Relaxed surfaces of LaCuPb (P63mc)

Miller indices refer to the conventional cell with roughly a = 4.7 Å, c = 8.1 Å. A slab's termination, or an adsorbate's site, needn't be the most stable one. Unless it was free, the lattice is the bulk crystal's, which may come from another functional.

A (10-12) slab (6 Cu, 6 La and 6 Pb atoms), relaxed in RPBE with the first 6 atoms held:
18
Lattice="4.8007 0 0 0 11.5463 0 0 0 22.8263" pbc="T T F"
Pb 0 0.068 10.705
Cu 2.4 6.28 11.16
La 2.4 2.566 11.3
La 0 8.339 11.3
Pb 0 4.843 11.666
Cu 2.4 11.055 12.122
Pb 2.4 3.148 7.886
La 0 5.478 8.356
La 2.4 11.293 8.471
Cu 0 9.258 8.592
Pb 2.4 7.827 8.663
Cu 0 2.375 9.113
Cu 0 2.739 13.566
Pb 2.4 8.555 13.708
Cu 0 7.174 14.048
La 2.4 5.197 14.107
La 0 11.017 14.192
Pb 2.4 1.673 14.551

A (10-12) slab (6 Cu, 6 La and 6 Pb atoms), relaxed in RPBE with the first 10 atoms held:
18
Lattice="4.8007 0 0 0 11.5463 0 0 0 22.8263" pbc="T T F"
Pb 2.4 3.148 6.636
La 0 5.478 7.106
La 2.4 11.293 7.221
Cu 0 9.258 7.342
Pb 2.4 7.827 7.413
Cu 0 2.375 7.863
Pb 0 0.068 9.455
Cu 2.4 6.28 9.91
La 2.4 2.566 10.05
La 0 8.339 10.05
Pb 0 4.971 10.58
Cu 2.4 11.035 10.963
Cu 0 2.747 12.337
Pb 2.4 8.544 12.503
Cu 0 7.175 12.798
La 2.4 5.193 12.925
La 0 11 12.978
Pb 2.4 1.669 13.305

A (10-12) slab (6 Cu, 6 La and 6 Pb atoms), relaxed in RPBE with the first 10 atoms held:
18
Lattice="4.8007 0 0 0 11.5463 0 0 0 22.8263" pbc="T T F"
Pb 2.4 1.673 7.025
La 0 11.017 7.384
La 2.4 5.197 7.469
Cu 0 7.174 7.529
Pb 2.4 8.555 7.868
Cu 0 2.739 8.01
Cu 2.4 11.055 9.455
Pb 0 4.843 9.91
La 2.4 2.566 10.276
La 0 8.339 10.276
Pb 0 0.094 10.83
Cu 2.4 5.743 11.178
Cu 0 2.383 12.481
Cu 0 9.374 12.946
Pb 2.4 7.959 13.054
La 2.4 11.378 13.087
La 0 5.599 13.316
Pb 2.4 3.325 13.574

A (10-12) slab with C added as an adsorbate (1 C, 12 Cu, 12 La and 12 Pb atoms), relaxed in RPBE with the first 20 atoms held:
37
Lattice="9.6013 0 0 0 11.5463 0 0 0 22.8263" pbc="T T F"
Pb 2.4 1.673 7.025
Pb 7.201 1.673 7.025
La 0 11.017 7.384
La 4.801 11.017 7.384
La 2.4 5.197 7.469
La 7.201 5.197 7.469
Cu 0 7.174 7.529
Cu 4.801 7.174 7.529
Pb 2.4 8.555 7.868
Pb 7.201 8.555 7.868
Cu 0 2.739 8.01
Cu 4.801 2.739 8.01
Cu 2.4 11.055 9.455
Cu 7.201 11.055 9.455
Pb 0 4.843 9.91
Pb 4.801 4.843 9.91
La 2.4 2.566 10.276
La 7.201 2.566 10.276
La 0 8.339 10.276
La 4.801 8.339 10.276
Pb 0 0.261 10.61
Pb 4.801 0.075 10.832
Cu 2.397 5.691 11.163
Cu 7.204 5.691 11.163
Cu 4.801 2.362 12.484
Cu 0 1.873 12.954
Pb 2.359 7.858 13.039
Pb 7.242 7.858 13.039
Cu 4.801 9.168 12.999
Cu 0 9.326 13.085
C 0 11.32 13.057
La 2.377 11.319 13.248
La 7.224 11.319 13.248
La 0 5.523 13.309
La 4.801 5.535 13.315
Pb 2.383 3.29 13.553
Pb 7.218 3.29 13.553

A (10-12) slab with C added as an adsorbate (1 C, 12 Cu, 12 La and 12 Pb atoms), relaxed in RPBE with the first 20 atoms held:
37
Lattice="9.6013 0 0 0 11.5463 0 0 0 22.8263" pbc="T T F"
Pb 2.4 3.148 6.636
Pb 7.201 3.148 6.636
La 0 5.478 7.106
La 4.801 5.478 7.106
La 2.4 11.293 7.221
La 7.201 11.293 7.221
Cu 0 9.258 7.342
Cu 4.801 9.258 7.342
Pb 2.4 7.827 7.413
Pb 7.201 7.827 7.413
Cu 0 2.375 7.863
Cu 4.801 2.375 7.863
Pb 0 0.068 9.455
Pb 4.801 0.068 9.455
Cu 2.4 6.28 9.91
Cu 7.201 6.28 9.91
La 2.4 2.566 10.05
La 7.201 2.566 10.05
La 0 8.339 10.05
La 4.801 8.339 10.05
Pb 0 4.903 10.433
Pb 4.801 4.957 10.509
Cu 2.401 11.079 10.954
Cu 7.2 11.079 10.954
Cu 4.8 2.779 12.316
Pb 2.343 8.619 12.498
Pb 7.257 8.618 12.497
Cu 0 3.144 12.76
C 0 5.184 12.948
Cu 0 7.171 12.862
Cu 4.8 7.56 12.924
La 0 11.089 12.966
La 4.801 11.069 12.976
La 2.395 5.24 13.054
La 7.206 5.24 13.054
Pb 2.389 1.712 13.286
Pb 7.212 1.712 13.286

A (10-12) slab (12 Cu, 12 La and 12 Pb atoms), relaxed in RPBE with the first 20 atoms held:
36
Lattice="9.6013 0 0 0 11.5463 0 0 0 22.8263" pbc="T T F"
Pb 2.4 3.148 6.636
Pb 7.201 3.148 6.636
La 0 5.478 7.106
La 4.801 5.478 7.106
La 2.4 11.293 7.221
La 7.201 11.293 7.221
Cu 0 9.258 7.342
Cu 4.801 9.258 7.342
Pb 2.4 7.827 7.413
Pb 7.201 7.827 7.413
Cu 0 2.375 7.863
Cu 4.801 2.375 7.863
Pb 0 0.068 9.455
Pb 4.801 0.068 9.455
Cu 2.4 6.28 9.91
Cu 7.201 6.28 9.91
La 2.4 2.566 10.05
La 7.201 2.566 10.05
La 0 8.339 10.05
La 4.801 8.339 10.05
Pb 0 4.971 10.579
Pb 4.801 4.972 10.582
Cu 2.4 11.031 10.96
Cu 7.201 11.031 10.96
Cu 0 2.738 12.327
Cu 4.801 2.738 12.328
Pb 2.4 8.536 12.503
Pb 7.201 8.536 12.503
Cu 0 7.151 12.789
Cu 4.801 7.153 12.788
La 2.399 5.185 12.925
La 7.202 5.185 12.925
La 0 10.989 12.977
La 4.801 10.989 12.977
Pb 2.4 1.659 13.299
Pb 7.201 1.659 13.299
